Relaxed crystal structures

ZnInAsTe (I212121), relaxed in r2SCAN:
{"group": "I2_12_12_1", "cell": {"a": 6.073, "b": 6.095, "c": 12.337}, "sites": [["Zn", "4c", 0, 0.25, 0.1403], ["In", "4c", 0, 0.25, 0.6424], ["As", "4a", 0.7755, 0, 0.25], ["Te", "4b", 0.25, 0.0213, 0]]}
